Relaxed point defects in Sc4Hf3O12 (P-1)

Each is one defect in a periodic cell, named by the atoms that it adds and removes. Nearby atoms may have rearranged, and its site needn't be the most stable one. Unless it was free, the lattice is the bulk crystal's, which may come from another functional.

Rh in place of one Hf atom (Hf17O72RhSc24, charge +3, atomic moments summing to 3.7 μB), loosely relaxed in r2SCAN:
114
Lattice="-7.1892 6.068 -0.0024 1.984 2.3596 -11.8184 -4.0895 -12.127 0.0025" pbc="T T T"
O -2.849 -8.799 -11.383
O -3.889 -2.74 -11.394
O -7.843 -1.283 -11.376
O -1.663 -1.327 -11.393
O -4.896 3.328 -11.397
O -2.712 4.791 -11.405
Sc -5.794 -1.904 -11.179
Sc 0.419 -1.893 -11.157
Sc -0.655 4.181 -11.195
O -5.923 -4.464 -10.75
O -6.962 1.648 -10.793
O -0.801 1.565 -10.766
Hf -3.876 -4.78 -10.681
Hf -4.901 1.292 -10.736
Hf 1.256 1.285 -10.699
O -4.491 -0.554 -9.963
O -3.475 -6.621 -9.928
O -5.503 5.507 -9.937
Sc -1.732 -7.815 -9.685
Sc -2.735 -1.744 -9.679
Sc -3.732 4.318 -9.681
O -3.502 2.19 -9.462
O -8.628 -3.855 -9.42
O -2.463 -3.853 -9.426
O -6.402 -2.265 -9.19
O -0.24 -2.274 -9.172
O -1.327 3.795 -9.214
Hf -6.695 -4.258 -8.857
Hf -7.722 1.804 -8.874
Hf -1.566 1.796 -8.885
O -8.047 -0.222 -8.499
O -1.879 -0.223 -8.483
O -6.981 -6.279 -8.438
O -4.713 -4.737 -8.435
O -5.749 1.305 -8.449
O 0.41 1.315 -8.446
Sc -4.513 -6.843 -8.057
Sc -5.493 -0.781 -8.063
Sc -6.509 5.284 -8.059
O -2.705 -7.993 -7.775
O -3.715 -1.937 -7.768
O -4.741 4.112 -7.788
Sc -9.581 -3.829 -7.033
Sc -3.441 -3.838 -7.003
O -2.334 1.925 -6.962
Sc -4.465 2.226 -7.026
O -1.28 -4.201 -6.905
O -7.446 -4.05 -6.95
Hf -8.722 -0.609 -6.581
Hf -2.512 -0.602 -6.569
Hf -7.65 -6.717 -6.538
O -5.619 -7.4 -6.357
O -3.384 -5.877 -6.358
O -6.663 -1.253 -6.362
O -0.487 -1.317 -6.383
O -5.411 6.249 -6.358
O -4.378 0.187 -6.342
O -3.872 -9.959 -5.469
O -5.968 2.156 -5.473
O -4.922 -3.877 -5.43
O -8.823 -2.369 -5.447
O -2.629 -2.398 -5.425
O -3.697 3.637 -5.436
Hf -0.612 -3.063 -5.268
Hf -6.792 -3.047 -5.252
Hf -1.665 2.934 -5.245
O -6.98 -5.639 -4.878
O -1.846 0.435 -4.868
Sc -4.851 -5.972 -4.814
Sc -5.839 0.137 -4.833
Sc 0.3 0.128 -4.798
O -8.051 0.318 -4.748
O -4.551 -7.851 -4.04
O -5.578 -1.733 -4.014
O -6.647 4.288 -4.026
Sc -2.775 -9.013 -3.812
Sc -3.808 -2.901 -3.783
Sc -4.839 3.138 -3.745
O -3.367 -5.043 -3.527
O -9.693 -5.029 -3.409
O -1.177 -3.612 -3.301
O -7.483 -3.425 -3.336
O -4.636 1.011 -3.335
O -2.31 2.565 -3.326
Hf -7.725 -5.49 -2.958
Rh -1.578 -5.5 -2.955
Hf -2.609 0.548 -2.933
O -9.157 -1.268 -2.677
O -7.996 -7.477 -2.639
O -2.828 -1.473 -2.633
O -5.732 -5.871 -2.444
O -0.682 0.168 -2.363
O -6.988 0.183 -2.306
Sc -5.515 -8.015 -2.14
Sc -6.5 -1.985 -2.113
Sc -7.588 4.122 -2.091
O -3.724 -9.196 -1.89
O -4.786 -3.192 -1.915
O -5.835 2.934 -1.878
O -2.305 -5.186 -1.188
O -8.498 -5.298 -1.063
Hf -10.557 -4.992 -1.115
Hf -4.435 -5.004 -1.062
O -3.37 0.763 -1.052
Hf -5.414 1.111 -1.101
Sc -8.621 -7.837 -0.648
Sc -9.683 -1.845 -0.607
Sc -3.489 -1.825 -0.644
O -7.639 -2.41 -0.469
O -5.419 -0.972 -0.492
O -6.564 -8.457 -0.431
O -4.354 -7.013 -0.423
O -1.45 -2.431 -0.415
O -6.449 5.099 -0.432

Rh in place of one Hf atom (Hf17O72RhSc24, charge -3), loosely relaxed in r2SCAN:
114
Lattice="-7.1892 6.068 -0.0024 1.984 2.3596 -11.8184 -4.0895 -12.127 0.0025" pbc="T T T"
O -2.864 -8.822 -11.372
O -3.897 -2.732 -11.377
O -7.855 -1.285 -11.392
O -1.687 -1.302 -11.364
O -4.895 3.335 -11.374
O -2.724 4.801 -11.409
Sc -5.785 -1.877 -11.195
Sc 0.381 -1.928 -11.163
Sc -0.658 4.184 -11.179
O -5.952 -4.517 -10.776
O -6.937 1.618 -10.776
O -0.803 1.573 -10.76
Hf -3.887 -4.764 -10.683
Hf -4.9 1.306 -10.693
Hf 1.249 1.268 -10.67
O -3.459 -6.604 -9.958
O -4.481 -0.53 -9.943
O -5.48 5.502 -9.944
Sc -2.757 -1.756 -9.668
Sc -3.705 4.307 -9.684
Sc -1.728 -7.813 -9.63
O -2.426 -3.853 -9.504
O -8.606 -3.886 -9.414
O -3.484 2.194 -9.446
O -1.345 3.794 -9.25
O -6.294 -2.301 -9.242
O -0.208 -2.269 -9.203
Hf -6.669 -4.247 -8.869
Hf -1.555 1.807 -8.861
Hf -7.73 1.781 -8.841
O -7.898 -0.236 -8.628
O -6.944 -6.285 -8.52
O -4.678 -4.681 -8.54
O -1.926 -0.215 -8.479
O 0.402 1.246 -8.465
O -5.73 1.359 -8.439
Sc -5.562 -0.745 -8.074
Sc -4.479 -6.789 -8.042
Sc -6.51 5.249 -8.043
O -2.981 -8.146 -7.885
O -3.744 -1.951 -7.77
O -4.696 4.152 -7.791
Sc -9.543 -3.839 -7.067
Sc -3.399 -3.891 -7.011
O -1.289 -3.881 -7.02
Rh -8.413 -1.411 -7.018
O -2.301 2.002 -6.96
Sc -4.429 2.258 -7.033
O -7.313 -4.342 -6.896
Hf -7.603 -6.605 -6.58
Hf -2.53 -0.676 -6.565
O -5.639 -7.396 -6.402
O -3.533 -5.815 -6.436
O -0.485 -1.271 -6.371
O -4.347 0.233 -6.371
O -6.495 -1.285 -6.292
O -5.411 6.241 -6.344
O -3.93 -9.995 -5.461
O -5.88 2.256 -5.519
O -4.898 -3.848 -5.407
O -8.791 -2.653 -5.424
O -2.647 -2.399 -5.4
O -3.678 3.7 -5.423
Hf -1.661 3.01 -5.258
Hf -0.635 -3.198 -5.199
Hf -6.751 -3.053 -5.25
Sc -4.77 -5.929 -4.89
Sc -5.875 0.183 -4.85
O -1.888 0.377 -4.857
O -6.931 -5.747 -4.802
Sc 0.267 0.106 -4.83
O -7.853 0.759 -4.777
O -4.543 -7.82 -4.043
O -5.564 -1.707 -3.981
O -6.658 4.277 -4.018
Sc -2.795 -9.015 -3.796
Sc -4.842 3.163 -3.786
Sc -3.781 -2.929 -3.731
O -3.573 -5.053 -3.365
O -9.699 -5.029 -3.397
O -4.607 1.077 -3.382
O -7.336 -3.502 -3.312
O -2.285 2.588 -3.336
O -1.403 -3.416 -3.245
Hf -1.575 -5.499 -2.982
Hf -7.721 -5.502 -2.947
Hf -2.626 0.574 -2.948
O -9.058 -1.432 -2.671
O -8.049 -7.496 -2.62
O -2.959 -1.388 -2.581
O -5.842 -5.925 -2.261
O -6.88 0.147 -2.274
O -0.705 0.161 -2.347
Sc -5.522 -8.005 -2.123
Sc -6.541 -1.939 -2.125
Sc -7.619 4.123 -2.111
O -3.783 -9.22 -1.882
O -4.803 -3.161 -1.853
O -5.879 2.914 -1.883
O -8.519 -5.285 -1.051
O -2.336 -5.284 -1.063
Hf -10.566 -4.986 -1.093
Hf -4.39 -5.006 -1.103
O -3.382 0.821 -1.057
Hf -5.438 1.085 -1.117
Sc -8.648 -7.867 -0.647
Sc -9.661 -1.8 -0.649
Sc -3.519 -1.829 -0.616
O -6.577 -8.474 -0.442
O -4.359 -7.04 -0.422
O -7.615 -2.408 -0.435
O -1.462 -2.426 -0.407
O -5.395 -0.964 -0.415
O -6.453 5.1 -0.421

Rh in place of one Hf atom (Hf17O72RhSc24, charge -2, atomic moments summing to 1 μB), relaxed in r2SCAN:
114
Lattice="-7.1892 6.068 -0.0024 1.984 2.3596 -11.8184 -4.0895 -12.127 0.0025" pbc="T T T"
O -2.851 -8.824 -11.42
O -3.896 -2.732 -11.359
O -7.833 -1.288 -11.425
O -1.702 -1.287 -11.366
O -4.906 3.357 -11.418
O -2.704 4.774 -11.39
Sc -5.786 -1.878 -11.187
Sc 0.359 -1.924 -11.18
Sc -0.627 4.149 -11.164
O -5.907 -4.524 -10.771
O -0.793 1.59 -10.751
O -6.932 1.715 -10.821
Hf -3.851 -4.79 -10.674
Hf -4.905 1.322 -10.699
Hf 1.263 1.298 -10.696
O -5.517 5.521 -9.952
O -3.354 -6.618 -9.926
O -4.55 -0.528 -9.921
Sc -2.795 -1.731 -9.67
Sc -3.799 4.331 -9.718
Sc -8.751 -1.713 -9.612
O -8.602 -3.868 -9.45
O -3.451 2.245 -9.509
O -2.466 -3.837 -9.44
O -6.406 -2.323 -9.225
O -0.236 -2.223 -9.216
O -1.176 3.792 -9.171
Hf -6.674 -4.309 -8.89
Hf -7.718 1.824 -8.88
Hf -1.553 1.822 -8.858
O -7.747 -0.167 -8.764
O -7.048 -6.3 -8.534
O -4.695 -4.788 -8.466
O -1.937 -0.197 -8.474
O -5.713 1.432 -8.461
O 0.403 1.3 -8.411
Sc -5.722 -0.713 -8.081
Sc -4.301 -6.863 -8.027
Sc -6.54 5.283 -8.049
O -3.76 -1.949 -7.778
O -4.753 4.147 -7.782
O -2.575 -8.007 -7.731
Sc -3.395 -3.833 -7.065
O -7.384 -4.237 -6.96
O -1.278 -3.894 -7.03
Sc -9.534 -3.839 -6.984
O -2.365 1.994 -6.961
Sc -4.476 2.263 -7.015
Hf -7.627 -6.616 -6.591
Hf -2.577 -0.647 -6.579
O -5.607 -7.356 -6.416
O -3.374 -5.844 -6.363
O -0.506 -1.267 -6.367
O -4.438 0.193 -6.381
O -6.704 -1.376 -6.322
Rh -8.758 -0.705 -6.275
O -5.416 6.249 -6.316
O -3.966 -9.978 -5.474
O -4.887 -3.891 -5.486
O -5.911 2.218 -5.472
O -2.659 -2.388 -5.422
O -3.693 3.737 -5.428
O -8.783 -2.818 -5.312
Hf -1.696 3.016 -5.269
Hf -6.764 -3.136 -5.219
Hf -0.629 -3.126 -5.246
Sc -4.789 -5.926 -4.87
O -1.917 0.383 -4.876
O -7.952 0.628 -4.888
O -6.944 -5.651 -4.844
Sc -5.892 0.12 -4.845
Sc 0.242 0.119 -4.799
O -4.597 -7.813 -4.037
O -5.55 -1.754 -4.03
O -6.627 4.298 -4.031
Sc -2.863 -9.004 -3.772
Sc -3.781 -2.936 -3.758
Sc -4.834 3.144 -3.769
O -9.706 -5.018 -3.364
O -3.576 -5.04 -3.399
O -4.604 1.04 -3.393
O -2.313 2.573 -3.357
O -1.303 -3.476 -3.315
O -7.249 -3.535 -3.238
Hf -1.597 -5.531 -2.995
Hf -2.627 0.555 -2.957
Hf -7.722 -5.502 -2.937
O -9.075 -1.455 -2.65
O -7.992 -7.516 -2.605
O -2.902 -1.429 -2.61
O -6.866 0.142 -2.365
O -0.69 0.148 -2.399
O -5.83 -5.929 -2.274
Sc -5.568 -8.014 -2.119
Sc -6.522 -1.952 -2.114
Sc -7.615 4.11 -2.131
O -3.829 -9.222 -1.868
O -4.775 -3.146 -1.861
O -5.851 2.912 -1.889
O -2.354 -5.245 -1.109
Hf -10.556 -4.995 -1.128
Hf -4.403 -4.994 -1.099
O -3.378 0.787 -1.064
Hf -5.433 1.073 -1.133
O -8.501 -5.304 -1.047
Sc -8.631 -7.883 -0.637
Sc -9.667 -1.806 -0.643
Sc -3.504 -1.817 -0.628
O -6.556 -8.507 -0.408
O -4.357 -7.026 -0.395
O -7.613 -2.393 -0.426
O -1.464 -2.413 -0.427
O -5.406 -0.962 -0.433
O -6.442 5.089 -0.441

Rh in place of one Hf atom (Hf17O72RhSc24, atomic moments summing to 1 μB), loosely relaxed in r2SCAN:
114
Lattice="-7.1892 6.068 -0.0024 1.984 2.3596 -11.8184 -4.0895 -12.127 0.0025" pbc="T T T"
O -2.844 -8.802 -11.391
O -3.886 -2.728 -11.361
O -7.841 -1.257 -11.389
O -1.687 -1.289 -11.381
O -4.934 3.328 -11.421
O -2.722 4.773 -11.391
Sc -5.79 -1.883 -11.186
Sc 0.365 -1.898 -11.188
Sc -0.645 4.165 -11.168
O -5.914 -4.472 -10.751
O -0.792 1.579 -10.756
Hf -3.856 -4.777 -10.68
Hf -4.908 1.296 -10.708
Hf 1.262 1.291 -10.716
O -6.964 1.589 -10.748
O -3.393 -6.613 -9.922
O -4.527 -0.55 -9.929
O -5.529 5.518 -9.949
Sc -8.798 -1.752 -9.651
Sc -2.763 -1.736 -9.683
Sc -3.796 4.325 -9.709
O -8.609 -3.875 -9.467
O -3.484 2.229 -9.492
O -2.475 -3.843 -9.408
O -0.234 -2.251 -9.201
O -6.498 -2.241 -9.207
O -1.221 3.795 -9.178
Hf -6.691 -4.273 -8.873
Hf -1.574 1.814 -8.877
Hf -7.723 1.841 -8.839
O -7.047 -6.277 -8.509
O -1.917 -0.204 -8.485
O -4.719 -4.764 -8.422
O -5.747 1.337 -8.433
O 0.395 1.313 -8.402
O -8.056 -0.157 -8.337
Sc -4.373 -6.848 -8.052
Sc -6.535 5.299 -8.057
Sc -5.563 -0.764 -8.044
O -2.61 -8.051 -7.776
O -3.759 -1.928 -7.778
O -4.762 4.135 -7.778
Sc -3.37 -3.82 -7.073
Sc -9.59 -3.867 -7
O -1.268 -3.837 -6.985
O -2.375 1.948 -6.959
Sc -4.5 2.248 -7.006
O -7.458 -4.181 -6.945
Hf -7.63 -6.645 -6.578
Hf -2.555 -0.569 -6.568
Rh -8.657 -0.8 -6.509
O -5.604 -7.366 -6.399
O -3.262 -5.936 -6.403
O -6.683 -1.436 -6.392
O -0.497 -1.197 -6.357
O -4.442 0.185 -6.346
O -5.407 6.251 -6.317
O -3.904 -9.938 -5.473
O -4.861 -3.924 -5.52
O -8.802 -2.454 -5.375
O -2.664 -2.31 -5.419
O -5.971 2.188 -5.447
O -3.692 3.7 -5.433
Hf -0.61 -2.979 -5.275
Hf -1.689 2.973 -5.251
Hf -6.742 -3.185 -5.233
O -8.014 0.296 -4.954
Sc -4.768 -5.957 -4.866
O -6.925 -5.619 -4.858
O -1.877 0.469 -4.869
Sc -5.896 0.108 -4.788
Sc 0.274 0.167 -4.774
O -5.549 -1.795 -4.066
O -4.579 -7.824 -4.032
O -6.596 4.345 -4.028
Sc -3.766 -2.932 -3.773
Sc -4.832 3.139 -3.756
Sc -2.823 -8.981 -3.734
O -9.689 -4.984 -3.39
O -3.551 -5.038 -3.422
O -1.242 -3.518 -3.394
O -4.583 1.038 -3.394
O -7.355 -3.506 -3.308
O -2.313 2.587 -3.333
Hf -1.587 -5.532 -2.994
Hf -7.723 -5.507 -2.932
Hf -2.614 0.562 -2.942
O -8.002 -7.502 -2.604
O -9.069 -1.444 -2.632
O -2.857 -1.441 -2.621
O -6.833 0.145 -2.436
O -0.673 0.165 -2.392
O -5.825 -5.908 -2.298
Sc -5.564 -8.003 -2.112
Sc -6.541 -1.96 -2.137
Sc -7.608 4.114 -2.138
O -3.81 -9.21 -1.868
O -4.783 -3.15 -1.884
O -5.853 2.91 -1.89
O -8.513 -5.278 -1.054
O -2.34 -5.291 -1.096
Hf -10.564 -4.981 -1.112
Hf -4.402 -4.992 -1.1
O -3.381 0.778 -1.057
Hf -5.436 1.067 -1.133
Sc -8.639 -7.876 -0.627
Sc -9.672 -1.787 -0.639
Sc -3.509 -1.811 -0.644
O -6.578 -8.487 -0.404
O -4.374 -7.023 -0.399
O -7.609 -2.407 -0.44
O -1.459 -2.425 -0.441
O -5.416 -0.966 -0.45
O -6.453 5.095 -0.449

Rh in place of one Hf atom (Hf17O72RhSc24, charge +2, atomic moments summing to 2.8 μB), loosely relaxed in r2SCAN:
114
Lattice="-7.1892 6.068 -0.0024 1.984 2.3596 -11.8184 -4.0895 -12.127 0.0025" pbc="T T T"
O -2.847 -8.8 -11.379
O -3.883 -2.74 -11.415
O -7.841 -1.284 -11.375
O -1.656 -1.332 -11.406
O -4.896 3.33 -11.4
O -2.707 4.795 -11.403
Sc -5.787 -1.917 -11.171
Sc -0.652 4.181 -11.187
Sc 0.422 -1.889 -11.145
O -5.912 -4.459 -10.751
O -6.959 1.641 -10.793
O -0.799 1.566 -10.763
Hf -3.867 -4.774 -10.686
Hf -4.897 1.292 -10.717
Hf 1.256 1.29 -10.68
O -4.484 -0.557 -9.964
O -3.473 -6.616 -9.931
O -5.499 5.505 -9.936
Sc -1.722 -7.815 -9.679
Sc -2.721 -1.749 -9.685
Sc -3.72 4.314 -9.677
O -3.496 2.197 -9.469
O -8.624 -3.849 -9.423
O -2.458 -3.85 -9.447
O -6.395 -2.264 -9.19
O -0.245 -2.273 -9.175
O -1.32 3.797 -9.211
Hf -6.691 -4.249 -8.859
Hf -7.725 1.802 -8.876
Hf -1.571 1.798 -8.884
O -8.061 -0.215 -8.495
O -1.891 -0.22 -8.482
O -6.986 -6.274 -8.441
O -4.717 -4.738 -8.422
O -5.755 1.301 -8.45
O 0.404 1.309 -8.444
Sc -4.518 -6.836 -8.06
Sc -5.5 -0.782 -8.069
Sc -6.515 5.284 -8.063
O -2.712 -7.993 -7.773
O -3.714 -1.941 -7.768
O -4.741 4.113 -7.788
Sc -9.58 -3.834 -7.054
O -7.447 -4.052 -6.95
Sc -3.446 -3.84 -7.008
O -2.336 1.932 -6.96
Sc -4.465 2.223 -7.044
O -1.285 -4.193 -6.909
Hf -8.724 -0.607 -6.591
Hf -2.514 -0.606 -6.575
Hf -7.651 -6.706 -6.546
O -5.622 -7.394 -6.356
O -6.666 -1.252 -6.356
O -0.49 -1.326 -6.387
O -5.416 6.248 -6.36
O -3.383 -5.875 -6.344
O -4.379 0.186 -6.341
O -3.877 -9.959 -5.474
O -5.972 2.154 -5.477
O -4.922 -3.878 -5.422
O -8.825 -2.37 -5.449
O -2.63 -2.404 -5.418
O -3.699 3.643 -5.438
Hf -6.799 -3.054 -5.253
Hf -0.618 -3.069 -5.269
Hf -1.666 2.94 -5.25
O -6.983 -5.636 -4.875
O -1.846 0.417 -4.869
Sc -4.853 -5.965 -4.803
Sc -5.84 0.137 -4.841
Sc 0.295 0.126 -4.802
O -8.069 0.332 -4.751
O -4.544 -7.846 -4.04
O -5.585 -1.732 -4.012
O -6.655 4.285 -4.027
Sc -2.772 -9.019 -3.815
Sc -3.815 -2.898 -3.78
Sc -4.846 3.14 -3.752
O -3.399 -5.035 -3.461
O -9.695 -5.034 -3.42
O -1.174 -3.617 -3.293
O -7.49 -3.426 -3.337
O -4.631 1.011 -3.342
O -2.298 2.561 -3.331
Hf -7.733 -5.496 -2.958
Rh -1.571 -5.499 -2.946
Hf -2.603 0.546 -2.938
O -9.155 -1.267 -2.676
O -8.01 -7.479 -2.642
O -2.832 -1.475 -2.627
O -5.745 -5.881 -2.443
O -0.684 0.165 -2.355
O -6.978 0.181 -2.308
Sc -5.508 -8.019 -2.14
Sc -6.506 -1.986 -2.106
Sc -7.587 4.127 -2.085
O -3.719 -9.202 -1.893
O -4.798 -3.184 -1.912
O -5.836 2.929 -1.881
O -2.278 -5.186 -1.18
O -8.502 -5.297 -1.065
Hf -10.558 -4.995 -1.108
Hf -4.416 -5.007 -1.095
O -3.365 0.768 -1.055
Hf -5.406 1.111 -1.096
Sc -8.617 -7.835 -0.647
Sc -9.677 -1.853 -0.604
Sc -3.487 -1.822 -0.637
O -7.637 -2.414 -0.465
O -5.418 -0.969 -0.488
O -6.559 -8.456 -0.436
O -4.345 -7.011 -0.44
O -1.447 -2.427 -0.411
O -6.446 5.097 -0.428

Mn in place of one Sc atom (Hf18MnO72Sc23, charge +4, atomic moments summing to 2 μB), loosely relaxed in r2SCAN:
114
Lattice="-7.1892 6.068 -0.0024 1.984 2.3596 -11.8184 -4.0895 -12.127 0.0025" pbc="T T T"
O -2.789 -8.76 -11.405
O -3.816 -2.83 -11.406
O -1.706 -1.21 -11.377
O -7.84 -1.117 -11.433
O -4.959 3.303 -11.371
O -2.717 4.763 -11.38
Sc -5.723 -1.971 -11.19
Sc 0.379 -1.766 -11.203
Sc -0.654 4.129 -11.171
O -7.092 1.425 -10.939
O -5.931 -4.465 -10.758
Hf -4.957 1.246 -10.783
O -0.786 1.668 -10.753
Hf 1.271 1.337 -10.706
Hf -3.908 -4.81 -10.611
O -4.488 -0.588 -10.025
O -3.444 -6.656 -9.907
O -5.514 5.553 -9.94
Sc -2.716 -1.745 -9.705
Sc -3.809 4.35 -9.671
Sc -1.685 -7.805 -9.646
O -2.465 -3.869 -9.42
O -8.627 -3.837 -9.432
O -3.545 2.171 -9.439
O -6.45 -2.262 -9.258
O -0.222 -2.3 -9.254
O -1.319 3.782 -9.181
Hf -6.717 -4.262 -8.864
Hf -0.571 -4.25 -8.902
Hf -1.536 1.775 -8.84
O -5.693 1.348 -8.609
O -7.009 -6.281 -8.455
O -4.717 -4.761 -8.481
O -7.976 -0.205 -8.488
O -1.868 -0.235 -8.478
O 0.395 1.321 -8.401
Sc -5.5 -0.805 -8.109
Sc -6.542 5.286 -8.062
Sc -4.474 -6.858 -8.041
O -2.653 -7.998 -7.785
O -3.742 -1.942 -7.812
O -4.763 4.122 -7.777
O -1.254 -4.126 -6.98
Sc -9.586 -3.835 -7.018
Sc -3.43 -3.837 -7.046
O -2.341 1.967 -6.954
Sc -4.465 2.257 -6.977
O -7.458 -4.095 -6.948
Hf -8.666 -0.605 -6.563
Hf -2.54 -0.622 -6.577
Hf -7.651 -6.684 -6.535
O -3.346 -5.873 -6.378
O -6.634 -1.325 -6.407
O -0.494 -1.301 -6.386
O -4.41 0.197 -6.411
O -5.606 -7.377 -6.348
O -5.416 6.252 -6.346
O -4.908 -3.896 -5.482
O -2.65 -2.406 -5.475
O -5.956 2.166 -5.49
O -3.858 -9.948 -5.433
O -8.81 -2.355 -5.413
O -3.689 3.664 -5.422
Hf -6.774 -3.096 -5.258
Hf -0.606 -3.056 -5.29
Hf -1.641 2.974 -5.242
Sc -5.866 0.105 -4.867
O -1.873 0.423 -4.881
Sc -4.813 -5.951 -4.822
O -6.954 -5.631 -4.842
Sc 0.287 0.134 -4.802
O -8.004 0.362 -4.837
O -4.506 -7.843 -4.003
O -5.576 -1.775 -4.045
O -6.614 4.306 -4.041
Sc -2.715 -9.027 -3.76
Sc -3.789 -2.924 -3.796
Sc -4.86 3.158 -3.751
O -3.543 -5.051 -3.404
O -9.706 -5.027 -3.367
O -1.252 -3.481 -3.367
O -4.632 1.028 -3.39
O -7.505 -3.437 -3.334
O -2.284 2.578 -3.313
Hf -2.624 0.541 -2.955
Hf -7.709 -5.509 -2.926
Hf -1.593 -5.411 -2.94
O -8.03 -7.491 -2.608
O -2.888 -1.442 -2.643
O -6.842 0.103 -2.376
O -0.688 0.169 -2.392
O -5.79 -5.935 -2.291
O -9.16 -1.385 -2.235
Sc -5.495 -8.016 -2.12
Sc -6.513 -2.007 -2.138
Sc -7.597 4.122 -2.135
O -4.806 -3.165 -1.901
O -5.867 2.893 -1.87
O -3.663 -9.167 -1.82
Hf -10.556 -5.036 -1.166
Hf -4.347 -4.953 -1.118
O -2.299 -5.01 -1.101
O -3.405 0.744 -1.062
Hf -5.445 1.082 -1.069
O -8.515 -5.263 -1.043
Sc -8.623 -7.882 -0.627
Mn -9.709 -1.935 -0.569
Sc -3.502 -1.751 -0.641
O -7.722 -2.462 -0.483
O -6.52 -8.457 -0.394
O -4.116 -7.115 -0.437
O -1.461 -2.32 -0.423
O -5.457 -1.003 -0.427
O -6.427 5.104 -0.449

Mn in place of one Sc atom (Hf18MnO72Sc23, charge -2, atomic moments summing to 4 μB), loosely relaxed in r2SCAN:
114
Lattice="-7.1892 6.068 -0.0024 1.984 2.3596 -11.8184 -4.0895 -12.127 0.0025" pbc="T T T"
O -2.847 -8.814 -11.435
O -3.852 -2.734 -11.358
O -7.823 -1.272 -11.408
O -1.666 -1.262 -11.377
O -4.903 3.314 -11.403
O -2.718 4.775 -11.417
Sc -5.752 -1.891 -11.167
Sc 0.394 -1.888 -11.177
Sc -0.653 4.133 -11.195
O -5.865 -4.504 -10.766
O -6.923 1.588 -10.759
O -0.814 1.66 -10.753
Hf -3.842 -4.809 -10.675
Hf -4.86 1.299 -10.682
Hf 1.253 1.284 -10.693
O -5.518 5.472 -9.995
O -3.399 -6.655 -9.948
O -4.451 -0.545 -9.921
Sc -8.821 -1.783 -9.694
Sc -2.685 -1.741 -9.671
Sc -3.748 4.311 -9.694
O -8.514 -3.849 -9.642
O -2.44 -3.868 -9.439
O -3.468 2.215 -9.414
O -6.386 -2.262 -9.207
O -0.27 -2.266 -9.208
O -1.348 3.871 -9.239
Hf -6.689 -4.27 -8.873
Hf -7.706 1.8 -8.872
Hf -1.495 1.884 -8.77
O -7.134 -6.237 -8.556
O 0.473 1.253 -8.604
O -4.686 -4.813 -8.455
O -7.981 -0.216 -8.476
O -1.86 -0.178 -8.44
O -5.735 1.328 -8.427
Sc -5.494 -0.777 -8.055
Sc -6.52 5.287 -8.066
Sc -4.37 -6.939 -8.041
O -2.576 -8.01 -7.802
O -3.705 -1.973 -7.793
O -4.768 4.154 -7.79
Mn -3.039 -9.78 -6.967
O -1.268 -4.107 -6.964
Sc -3.417 -3.872 -7.039
Sc -4.464 2.27 -7.031
O -7.273 -4.232 -6.936
O -2.406 1.926 -6.874
Hf -7.708 -6.465 -6.6
Hf -8.633 -0.673 -6.559
Hf -2.525 -0.663 -6.56
O -5.67 -7.169 -6.404
O -6.628 -1.365 -6.391
O -0.478 -1.373 -6.4
O -4.394 0.15 -6.364
O -3.299 -5.897 -6.333
O -5.505 6.285 -6.328
O -4.888 -3.868 -5.467
O -5.912 2.17 -5.48
O -3.694 3.807 -5.453
O -2.639 -2.456 -5.448
O -8.783 -2.35 -5.354
Hf -1.651 3.16 -5.375
Hf -6.822 -3.156 -5.251
O -3.997 -10.011 -5.191
Hf -0.597 -3.115 -5.249
O -7.967 0.425 -4.874
Sc -4.82 -5.873 -4.817
O -6.977 -5.562 -4.816
Sc -5.843 0.109 -4.808
Sc 0.281 0.094 -4.753
O -1.865 0.189 -4.837
O -4.547 -7.749 -4.054
O -5.585 -1.777 -4.033
O -6.576 4.274 -4.032
Sc -3.797 -2.917 -3.764
Sc -4.753 3.138 -3.79
Sc -2.777 -9.014 -3.742
O -2.311 2.582 -3.45
O -3.529 -5.003 -3.396
O -4.569 1.031 -3.42
O -9.678 -5.05 -3.318
O -7.412 -3.483 -3.285
O -1.233 -3.492 -3.326
Hf -1.568 -5.514 -2.952
Hf -2.588 0.563 -2.984
Hf -7.71 -5.498 -2.9
O -7.957 -7.504 -2.601
O -9.066 -1.424 -2.598
O -2.924 -1.426 -2.618
O -6.832 0.146 -2.364
O -0.672 0.144 -2.39
O -5.788 -5.905 -2.321
Sc -5.551 -8.024 -2.156
Sc -6.547 -1.957 -2.12
Sc -7.553 4.108 -2.129
O -3.805 -9.225 -1.888
O -4.808 -3.157 -1.867
O -5.809 2.903 -1.909
O -2.33 -5.265 -1.062
Hf -10.539 -5.003 -1.127
Hf -4.386 -4.989 -1.089
O -3.375 0.785 -1.091
Hf -5.42 1.074 -1.13
O -8.475 -5.293 -1.018
Sc -8.611 -7.879 -0.629
Sc -9.661 -1.807 -0.631
Sc -3.496 -1.775 -0.628
O -6.424 5.08 -0.494
O -6.546 -8.514 -0.439
O -4.354 -7.032 -0.413
O -7.585 -2.419 -0.416
O -1.458 -2.397 -0.439
O -5.396 -0.964 -0.422
